Relaxed structures: R-3m CuRhO2(10-14) on R-3c In5Cl9(10-11)

4 cells of CuRhO2(10-14) on 1 of In5Cl9(10-11), with [4-40-1] along [1-10-1]; the film is strained by +1.1% and −0.6% in the plane and −0.5% along its normal. The learned potential PET-MAD placed the film on the substrate, for up to three pairs of terminations. DFT then relaxed up to 6 Å on each side of the interface, with the rest of the substrate held and the rest of the film rigid, and the same atoms of each slab alone.

The interface (36 Cl, 40 Cu, 20 In, 80 O and 40 Rh atoms), relaxed in r2SCAN+rVV10:
216
Lattice="9.1239 0 0 0.9469 9.0746 0 0 0 56" pbc="T T F"
Cl 2.368 8.565 6.824
Cl 8.801 2.598 8.5
Cl 7.977 8.559 8.459
In 0.363 0.292 8.796
In 4.637 7.398 8.916
Cl 7.328 5.295 9.815
Cl 1.488 6.905 9.859
Cl 2.474 0.838 10.021
In 6.17 2.388 10.085
In 8.195 7.344 10.763
Cl 8.372 0.577 11.353
Cl 4.034 5.155 11.45
In 0.986 3.683 11.466
Cl 6.075 8.334 11.524
In 2.754 8.055 12.93
Cl 6.969 3.365 12.979
Cl 8.946 6.507 12.951
Cl 3.715 2.031 13.113
In 4.828 4.351 13.62
Cl 0.462 1.792 14.385
In 6.438 0.298 14.544
Cl 2.397 4.783 14.544
Cl 5.573 6.396 14.704
In 2.574 2.32 15.468
Cl 5.006 3.199 15.986
In 8.263 4.694 16.038
Cl 1.011 7.575 15.999
Cl 3.379 0.112 16.096
Cl 7.639 1.594 17.51
Cl 1.83 3.206 17.607
In 3.701 6.087 17.568
Cl 6.959 7.582 17.62
In 9.39 8.461 18.137
Cl 6.392 4.385 18.902
In 4.58 1.408 19.061
Cl 9.568 5.998 19.061
Cl 2.378 8.989 19.221
In 7.136 6.431 19.985
Cl 8.147 8.812 20.413
Cl 4.929 7.305 20.519
In 9.042 2.819 20.573
Cl 3.068 3.502 21.018
In 2.02 6.895 21.818
Cl 8.012 5.559 22.073
Cl 2.998 0.645 23.347
Cl 6.071 2.895 23.296
Cl 9.472 9.066 23.313
In 3.451 3.267 23.435
Cl 0.911 3.373 23.907
Cl 3.82 5.637 23.911
In 0.942 0.966 24.789
In 6.3 7.472 25.605
In 6.299 3.586 25.684
Cl 3.941 2.712 25.893
Cl 7.559 1.061 26.535
Cl 1.623 7.664 26.544
O 1.473 1.537 26.628
O 5.841 5.466 26.613
O 8.139 3.803 26.709
O 4.423 7.932 26.82
Rh 9.089 2.326 27.785
Rh 3.066 9.063 27.81
Rh 4.538 6.408 27.972
Cu 6.646 0.012 28.13
Rh 6.766 4.326 28.105
Cu 9.554 6.889 28.104
Cu 4.839 2.562 28.329
Cu 2.72 4.76 28.303
O 3.438 1.243 28.825
O 1.333 3.528 28.801
O 8.401 5.822 28.967
O 6.428 8.045 28.996
O 0.743 0.901 29.057
O 3.643 7.722 29.24
O 7.862 3.083 29.258
O 5.678 5.482 29.343
Cu 9.616 8.897 30.02
Cu 6.641 2.025 30.12
Rh 2.054 2.091 30.083
Rh 9.139 4.36 30.145
Cu 2.437 6.677 30.127
Rh 5.04 8.897 30.144
Cu 4.511 4.367 30.159
Rh 7.066 6.636 30.212
O 5.438 1.037 31.09
O 3.371 3.295 31.093
O 1.343 5.585 31.099
O 8.453 7.865 31.072
O 2.755 0.714 31.426
O 0.75 2.939 31.422
O 7.833 5.202 31.485
O 5.741 7.528 31.494
Rh 4.119 1.911 32.379
Cu 8.707 1.904 32.38
Rh 2.076 4.177 32.38
Cu 6.679 4.178 32.441
Cu 4.595 6.483 32.436
Rh 9.166 6.456 32.386
Cu 2.543 8.745 32.384
Rh 7.122 8.729 32.386
O 7.523 0.871 33.325
O 5.478 3.14 33.325
O 3.434 5.408 33.325
O 1.39 7.677 33.325
O 4.859 0.52 33.68
O 2.814 2.788 33.68
O 0.77 5.057 33.68
O 7.85 7.326 33.68
Cu 1.646 1.736 34.623
Rh 6.208 1.739 34.625
Rh 4.163 4.008 34.625
Cu 8.726 4.004 34.623
Rh 2.119 6.277 34.625
Cu 6.682 6.273 34.623
Cu 4.638 8.542 34.623
Rh 9.199 8.545 34.625
O 0.477 0.689 35.571
O 7.557 2.957 35.571
O 5.513 5.226 35.571
O 3.468 7.495 35.571
O 6.937 0.337 35.925
O 4.893 2.606 35.925
O 2.849 4.875 35.925
O 0.804 7.143 35.925
Cu 3.725 1.553 36.868
Rh 8.286 1.557 36.871
Cu 1.681 3.822 36.868
Rh 6.242 3.826 36.871
Rh 4.198 6.094 36.871
Cu 8.76 6.091 36.868
Rh 2.154 8.363 36.871
Cu 6.716 8.359 36.868
O 2.556 0.506 37.816
O 0.512 2.775 37.816
O 7.591 5.044 37.816
O 5.547 7.312 37.816
O 9.016 0.155 38.17
O 6.972 2.424 38.17
O 4.927 4.692 38.17
O 2.883 6.961 38.17
Rh 1.241 1.375 39.116
Cu 5.804 1.371 39.113
Cu 3.759 3.64 39.113
Rh 8.321 3.643 39.116
Cu 1.715 5.908 39.113
Rh 6.276 5.912 39.116
Rh 4.232 8.181 39.116
Cu 8.795 8.177 39.113
O 4.635 0.324 40.061
O 2.59 2.593 40.061
O 0.546 4.862 40.061
O 7.626 7.13 40.061
O 9.05 2.241 40.416
O 7.006 4.51 40.416
O 4.962 6.779 40.416
O 2.917 9.047 40.416
Rh 3.32 1.192 41.361
Cu 7.882 1.189 41.358
Rh 1.275 3.461 41.361
Cu 5.838 3.457 41.358
Cu 3.794 5.726 41.358
Rh 8.355 5.73 41.361
Cu 1.75 7.995 41.358
Rh 6.311 7.998 41.361
O 6.713 0.142 42.306
O 4.669 2.41 42.306
O 2.625 4.679 42.306
O 9.704 6.948 42.306
O 2.005 2.059 42.661
O 9.085 4.328 42.661
O 7.04 6.596 42.661
O 4.996 8.865 42.661
Cu 0.837 1.006 43.604
Rh 5.398 1.01 43.606
Rh 3.354 3.279 43.606
Cu 7.917 3.275 43.604
Rh 1.31 5.547 43.606
Cu 5.873 5.544 43.604
Cu 3.828 7.812 43.604
Rh 8.389 7.816 43.606
O 6.749 2.227 44.547
O 4.705 4.496 44.547
O 2.66 6.765 44.547
O 9.74 9.033 44.547
O 4.067 1.866 44.877
O 2.023 4.135 44.877
O 9.103 6.403 44.877
O 7.059 8.672 44.877
Cu 2.853 0.776 45.75
Cu 0.809 3.044 45.75
Cu 7.888 5.313 45.75
Cu 5.844 7.582 45.75
Rh 7.447 0.802 45.88
Rh 5.403 3.071 45.88
Rh 3.358 5.339 45.88
Rh 1.314 7.608 45.88
O 8.774 2.004 46.724
O 6.729 4.272 46.724
O 4.685 6.541 46.724
O 2.641 8.81 46.724
O 6.053 1.601 47.07
O 4.009 3.869 47.07
O 1.964 6.138 47.07
O 9.044 8.407 47.07
Cu 4.743 0.423 47.49
Cu 2.699 2.691 47.49
Cu 0.654 4.96 47.49
Cu 7.734 7.229 47.49
Rh 0.974 1.142 48.057
Rh 8.054 3.411 48.057
Rh 6.01 5.68 48.057
Rh 3.965 7.948 48.057
O 2.085 0.089 49.159
O 9.165 2.358 49.159
O 7.121 4.627 49.159
O 5.076 6.895 49.159

The slab of R-3c In5Cl9(10-11) alone (36 Cl and 20 In atoms), relaxed in r2SCAN+rVV10:
56
Lattice="9.1239 0 0 0.9469 9.0746 0 0 0 33.6" pbc="T T F"
Cl 2.368 8.565 6.823
Cl 8.801 2.598 8.498
Cl 7.977 8.559 8.457
In 0.363 0.292 8.794
In 4.637 7.398 8.914
Cl 7.328 5.295 9.813
Cl 1.488 6.905 9.857
Cl 2.474 0.838 10.019
In 6.17 2.388 10.084
In 8.195 7.344 10.761
Cl 8.372 0.577 11.352
Cl 4.034 5.155 11.448
In 0.986 3.683 11.465
Cl 6.075 8.334 11.523
Cl 8.946 6.507 12.949
In 2.754 8.055 12.928
Cl 6.969 3.365 12.977
Cl 3.715 2.031 13.111
In 4.828 4.351 13.619
Cl 0.462 1.792 14.383
In 6.438 0.298 14.543
Cl 2.397 4.783 14.543
Cl 5.573 6.396 14.702
In 2.574 2.32 15.466
Cl 5.006 3.199 15.984
In 8.263 4.694 16.036
Cl 1.011 7.575 15.997
Cl 3.379 0.112 16.094
Cl 7.639 1.594 17.508
Cl 1.83 3.206 17.605
In 3.701 6.087 17.566
Cl 6.959 7.582 17.618
In 9.39 8.461 18.136
Cl 6.392 4.385 18.9
In 4.58 1.408 19.06
Cl 9.568 5.998 19.06
Cl 2.378 8.989 19.219
In 7.136 6.431 19.984
Cl 8.248 8.753 20.49
Cl 4.992 7.416 20.616
In 9.211 2.72 20.672
Cl 3.018 4.276 20.65
Cl 5.889 2.437 22.073
Cl 7.929 5.622 22.154
In 1.854 7.077 22.152
Cl 2.645 1.13 22.251
In 3.774 3.436 22.835
In 5.801 8.392 23.503
Cl 8.548 0.87 23.58
Cl 1.358 3.88 23.744
Cl 4.645 5.484 23.785
In 7.344 3.367 24.688
In 1.538 1.409 24.802
Cl 3.993 2.223 25.135
Cl 3.174 8.183 25.103
Cl 0.485 2.214 26.777

The strained slab of R-3m CuRhO2(10-14) alone (40 Cu, 80 O and 40 Rh atoms), relaxed in r2SCAN+rVV10:
160
Lattice="9.1239 0 0 0.9469 9.0746 0 0 0 35.84" pbc="T T F"
O 0.395 0.603 6.758
O 7.475 2.871 6.758
O 5.431 5.14 6.758
O 3.387 7.409 6.758
Rh 8.553 1.788 7.841
Rh 6.509 4.056 7.841
Rh 4.465 6.325 7.841
Rh 2.421 8.594 7.841
Cu 6.824 0.23 8.409
Cu 4.781 2.498 8.409
Cu 2.736 4.768 8.409
Cu 9.817 7.035 8.409
O 3.463 1.311 8.839
O 1.418 3.579 8.839
O 8.498 5.848 8.839
O 6.454 8.117 8.839
O 0.736 0.91 9.189
O 7.816 3.178 9.189
O 5.771 5.447 9.189
O 3.727 7.716 9.189
Rh 2.073 2.114 10.036
Rh 9.153 4.382 10.036
Rh 7.108 6.651 10.036
Rh 5.064 8.92 10.036
Cu 6.658 2.135 10.169
Cu 4.614 4.404 10.169
Cu 2.57 6.672 10.169
Cu 9.649 8.941 10.169
O 5.449 1.045 11.044
O 3.405 3.314 11.044
O 1.36 5.582 11.044
O 8.44 7.851 11.044
O 2.767 0.684 11.357
O 0.723 2.953 11.357
O 7.803 5.221 11.357
O 5.758 7.49 11.357
Rh 4.115 1.898 12.314
Cu 8.678 1.902 12.296
Rh 2.071 4.167 12.314
Cu 6.634 4.17 12.296
Cu 4.59 6.439 12.296
Rh 9.15 6.436 12.314
Cu 2.546 8.708 12.296
Rh 7.106 8.704 12.314
O 7.513 0.855 13.254
O 5.469 3.123 13.254
O 3.425 5.392 13.254
O 1.38 7.66 13.254
O 4.849 0.503 13.608
O 2.805 2.772 13.608
O 0.761 5.04 13.608
O 7.84 7.309 13.608
Cu 1.637 1.719 14.551
Rh 6.198 1.723 14.554
Rh 4.154 3.991 14.554
Cu 8.716 3.988 14.551
Rh 2.11 6.26 14.554
Cu 6.672 6.256 14.551
Cu 4.628 8.525 14.551
Rh 9.189 8.529 14.554
O 0.468 0.672 15.499
O 7.547 2.941 15.499
O 5.503 5.21 15.499
O 3.459 7.478 15.499
O 6.928 0.321 15.853
O 4.883 2.59 15.853
O 2.839 4.858 15.853
O 0.795 7.127 15.853
Cu 3.716 1.537 16.796
Rh 8.277 1.54 16.799
Cu 1.671 3.805 16.796
Rh 6.233 3.809 16.799
Rh 4.188 6.078 16.799
Cu 8.751 6.074 16.796
Rh 2.144 8.346 16.799
Cu 6.707 8.343 16.796
O 2.546 0.49 17.744
O 0.502 2.759 17.744
O 7.582 5.027 17.744
O 5.538 7.296 17.744
O 9.006 0.139 18.099
O 6.962 2.407 18.099
O 4.918 4.676 18.099
O 2.874 6.945 18.099
Rh 1.232 1.358 19.044
Cu 5.794 1.355 19.041
Cu 3.75 3.623 19.041
Rh 8.311 3.627 19.044
Cu 1.706 5.892 19.041
Rh 6.267 5.895 19.044
Rh 4.223 8.164 19.044
Cu 8.785 8.161 19.041
O 4.625 0.308 19.989
O 2.581 2.576 19.989
O 0.537 4.845 19.989
O 7.616 7.114 19.989
O 9.041 2.225 20.344
O 6.996 4.494 20.344
O 4.952 6.762 20.344
O 2.908 9.031 20.344
Rh 3.31 1.176 21.29
Cu 7.873 1.172 21.287
Rh 1.266 3.444 21.29
Cu 5.829 3.441 21.287
Cu 3.784 5.71 21.287
Rh 8.345 5.713 21.29
Cu 1.74 7.978 21.287
Rh 6.301 7.982 21.29
O 6.704 0.125 22.235
O 4.659 2.394 22.235
O 2.615 4.663 22.235
O 9.695 6.931 22.235
O 1.995 2.043 22.589
O 9.075 4.311 22.589
O 7.031 6.58 22.589
O 4.987 8.849 22.589
Cu 0.828 0.99 23.532
Rh 5.389 0.993 23.535
Rh 3.345 3.262 23.535
Cu 7.907 3.259 23.532
Rh 1.3 5.531 23.535
Cu 5.863 5.527 23.532
Cu 3.819 7.796 23.532
Rh 8.38 7.8 23.535
O 6.739 2.211 24.475
O 4.695 4.479 24.475
O 2.651 6.748 24.475
O 9.731 9.017 24.475
O 4.058 1.849 24.805
O 2.014 4.118 24.805
O 9.093 6.387 24.805
O 7.049 8.655 24.805
Cu 2.843 0.759 25.678
Cu 0.799 3.028 25.678
Cu 7.879 5.296 25.678
Cu 5.834 7.565 25.678
Rh 7.438 0.786 25.808
Rh 5.393 3.054 25.808
Rh 3.349 5.323 25.808
Rh 1.305 7.592 25.808
O 8.764 1.987 26.652
O 6.72 4.256 26.652
O 4.676 6.524 26.652
O 2.631 8.793 26.652
O 6.043 1.584 26.998
O 3.999 3.853 26.998
O 1.955 6.122 26.998
O 9.034 8.39 26.998
Cu 4.733 0.406 27.419
Cu 2.689 2.675 27.419
Cu 0.645 4.944 27.419
Cu 7.724 7.212 27.419
Rh 0.965 1.126 27.985
Rh 8.044 3.395 27.985
Rh 6 5.663 27.985
Rh 3.956 7.932 27.985
O 2.076 0.073 29.087
O 9.155 2.341 29.087
O 7.111 4.61 29.087
O 5.067 6.879 29.087

The interface (36 Cl, 40 Cu, 20 In, 80 O and 40 Rh atoms), relaxed in r2SCAN+rVV10:
216
Lattice="9.1239 0 0 0.9469 9.0746 0 0 0 57.6" pbc="T T F"
Cl 1.938 8.443 7.22
In 9.223 5.989 7.826
Cl 8.779 2.614 8.854
Cl 7.958 8.536 8.964
In 0.42 0.363 9.329
Cl 7.39 5.328 10.277
Cl 1.449 6.865 10.307
Cl 2.513 0.908 10.441
In 5.847 2.306 10.649
In 8.152 7.384 11.326
Cl 8.446 0.589 11.78
Cl 4.066 5.149 11.987
In 0.988 3.638 12.101
Cl 6.117 8.448 12.113
In 2.993 8.046 13.243
Cl 6.954 3.341 13.488
Cl 8.98 6.526 13.454
Cl 3.7 2.031 13.637
In 4.828 4.351 14.161
Cl 0.462 1.792 14.926
In 6.438 0.298 15.085
Cl 2.397 4.783 15.085
Cl 5.573 6.396 15.245
In 2.574 2.32 16.009
Cl 5.006 3.199 16.527
Cl 1.011 7.575 16.54
Cl 3.379 0.112 16.637
In 8.263 4.694 16.579
Cl 7.639 1.594 18.051
Cl 1.83 3.206 18.148
In 3.701 6.087 18.109
Cl 6.959 7.582 18.161
In 9.39 8.461 18.678
Cl 6.392 4.385 19.443
In 4.58 1.408 19.602
Cl 9.568 5.998 19.602
Cl 2.378 8.989 19.762
In 7.136 6.431 20.526
Cl 4.966 7.337 21.119
Cl 8.265 8.711 21.054
In 8.597 2.861 21.158
Cl 2.706 3.98 21.413
In 1.956 6.907 22.179
Cl 5.635 2.269 22.451
Cl 7.979 5.419 22.594
Cl 2.134 1.022 23.346
In 3.647 3.199 23.532
Cl 4.796 5.314 24.416
Cl 1.686 4.175 24.908
Cl 1.762 7.613 25.27
Cl 4.322 2 25.673
In 2.402 0.385 25.773
In 7.424 0.917 26.217
In 3.243 5.595 26.39
Cl 4.802 7.782 26.867
Cl 1.164 1.639 27.385
O 3.993 4.318 27.904
O 6.104 1.779 27.988
O 1.988 6.207 27.958
O 8.895 8.549 27.996
Rh 4.897 2.834 29.094
Rh 9.872 7.328 29.134
Rh 6.904 0.529 29.233
Rh 2.856 5.128 29.305
Cu 8.638 2.091 29.718
Cu 6.612 4.364 29.694
Cu 4.566 6.711 29.68
Cu 2.48 8.904 29.668
O 2.867 1.002 30.137
O 7.919 5.546 30.136
O 5.905 7.855 30.134
O 0.822 3.289 30.161
O 5.571 1.474 30.448
O 3.574 3.629 30.416
O 1.461 5.977 30.492
O 8.633 8.194 30.487
Rh 4.271 0.234 31.324
Rh 2.235 2.481 31.324
Rh 9.297 4.754 31.347
Rh 7.269 7.018 31.333
Cu 6.733 2.496 31.444
Cu 4.731 4.707 31.394
Cu 2.641 7.041 31.437
Cu 8.841 0.165 31.462
O 0.896 1.29 32.337
O 7.964 3.543 32.344
O 5.912 5.816 32.325
O 3.889 8.093 32.329
O 6.572 8.455 32.648
O 3.576 1.648 32.653
O 1.539 3.915 32.657
O 8.603 6.183 32.663
Rh 2.23 0.433 33.603
Cu 6.788 0.428 33.589
Cu 4.744 2.7 33.587
Rh 9.307 2.7 33.606
Cu 2.696 4.965 33.599
Rh 7.256 4.968 33.604
Rh 5.218 7.238 33.599
Cu 9.773 7.242 33.589
O 7.948 1.482 34.542
O 5.904 3.751 34.542
O 3.86 6.02 34.542
O 1.815 8.289 34.542
O 1.494 1.827 34.897
O 8.574 4.096 34.897
O 6.53 6.364 34.897
O 4.486 8.633 34.897
Rh 0.141 0.612 35.843
Cu 4.707 0.611 35.84
Cu 2.663 2.879 35.84
Rh 7.221 2.881 35.843
Cu 0.619 5.148 35.84
Rh 5.177 5.149 35.843
Rh 3.133 7.418 35.843
Cu 7.698 7.417 35.84
O 5.87 1.665 36.788
O 3.825 3.933 36.788
O 1.781 6.202 36.788
O 8.861 8.471 36.788
O 8.54 2.009 37.142
O 6.495 4.278 37.142
O 4.451 6.547 37.142
O 2.407 8.815 37.142
Cu 2.628 0.793 38.085
Rh 7.187 0.794 38.088
Cu 0.584 3.062 38.085
Rh 5.143 3.063 38.088
Rh 3.098 5.331 38.088
Cu 7.664 5.33 38.085
Rh 1.054 7.6 38.088
Cu 5.619 7.599 38.085
O 3.791 1.847 39.033
O 1.747 4.116 39.033
O 8.826 6.384 39.033
O 6.782 8.653 39.033
O 6.461 2.192 39.388
O 4.417 4.46 39.388
O 2.373 6.729 39.388
O 9.452 8.998 39.388
Cu 0.55 0.975 40.33
Rh 5.108 0.976 40.333
Rh 3.064 3.245 40.333
Cu 7.629 3.244 40.33
Rh 1.02 5.514 40.333
Cu 5.585 5.513 40.33
Cu 3.541 7.781 40.33
Rh 8.099 7.782 40.333
O 1.712 2.03 41.278
O 8.792 4.298 41.278
O 6.748 6.567 41.278
O 4.703 8.835 41.278
O 6.427 0.105 41.633
O 4.382 2.374 41.633
O 2.338 4.643 41.633
O 9.418 6.911 41.633
Rh 3.029 1.159 42.578
Cu 7.595 1.158 42.576
Rh 0.985 3.427 42.578
Cu 5.551 3.426 42.576
Cu 3.506 5.695 42.576
Rh 8.065 5.696 42.578
Cu 1.462 7.964 42.576
Rh 6.021 7.965 42.578
O 8.757 2.212 43.524
O 6.713 4.48 43.524
O 4.669 6.749 43.524
O 2.625 9.018 43.524
O 4.348 0.288 43.878
O 2.304 2.556 43.878
O 9.383 4.825 43.878
O 7.339 7.094 43.878
Rh 0.951 1.341 44.824
Cu 5.516 1.34 44.821
Cu 3.472 3.609 44.821
Rh 8.03 3.61 44.824
Cu 1.428 5.877 44.821
Rh 5.986 5.878 44.824
Rh 3.942 8.147 44.824
Cu 8.507 8.146 44.821
O 8.724 0.124 45.764
O 6.679 2.393 45.764
O 4.635 4.661 45.764
O 2.591 6.93 45.764
O 2.282 0.485 46.094
O 9.361 2.753 46.094
O 7.317 5.022 46.094
O 5.273 7.291 46.094
Cu 3.492 1.58 46.967
Cu 1.448 3.849 46.967
Cu 8.528 6.117 46.967
Cu 6.483 8.386 46.967
Rh 8.024 1.55 47.097
Rh 5.98 3.819 47.097
Rh 3.936 6.088 47.097
Rh 1.892 8.356 47.097
O 6.692 0.356 47.941
O 4.647 2.624 47.941
O 2.603 4.893 47.941
O 9.683 7.162 47.941
O 0.295 0.751 48.287
O 7.375 3.02 48.287
O 5.331 5.289 48.287
O 3.287 7.557 48.287
Cu 1.603 1.932 48.708
Cu 8.682 4.201 48.708
Cu 6.638 6.469 48.708
Cu 4.594 8.738 48.708
Rh 5.367 1.218 49.274
Rh 3.322 3.486 49.274
Rh 1.278 5.755 49.274
Rh 8.358 8.024 49.274
O 6.299 0.003 50.376
O 4.255 2.272 50.376
O 2.21 4.541 50.376
O 9.29 6.809 50.376
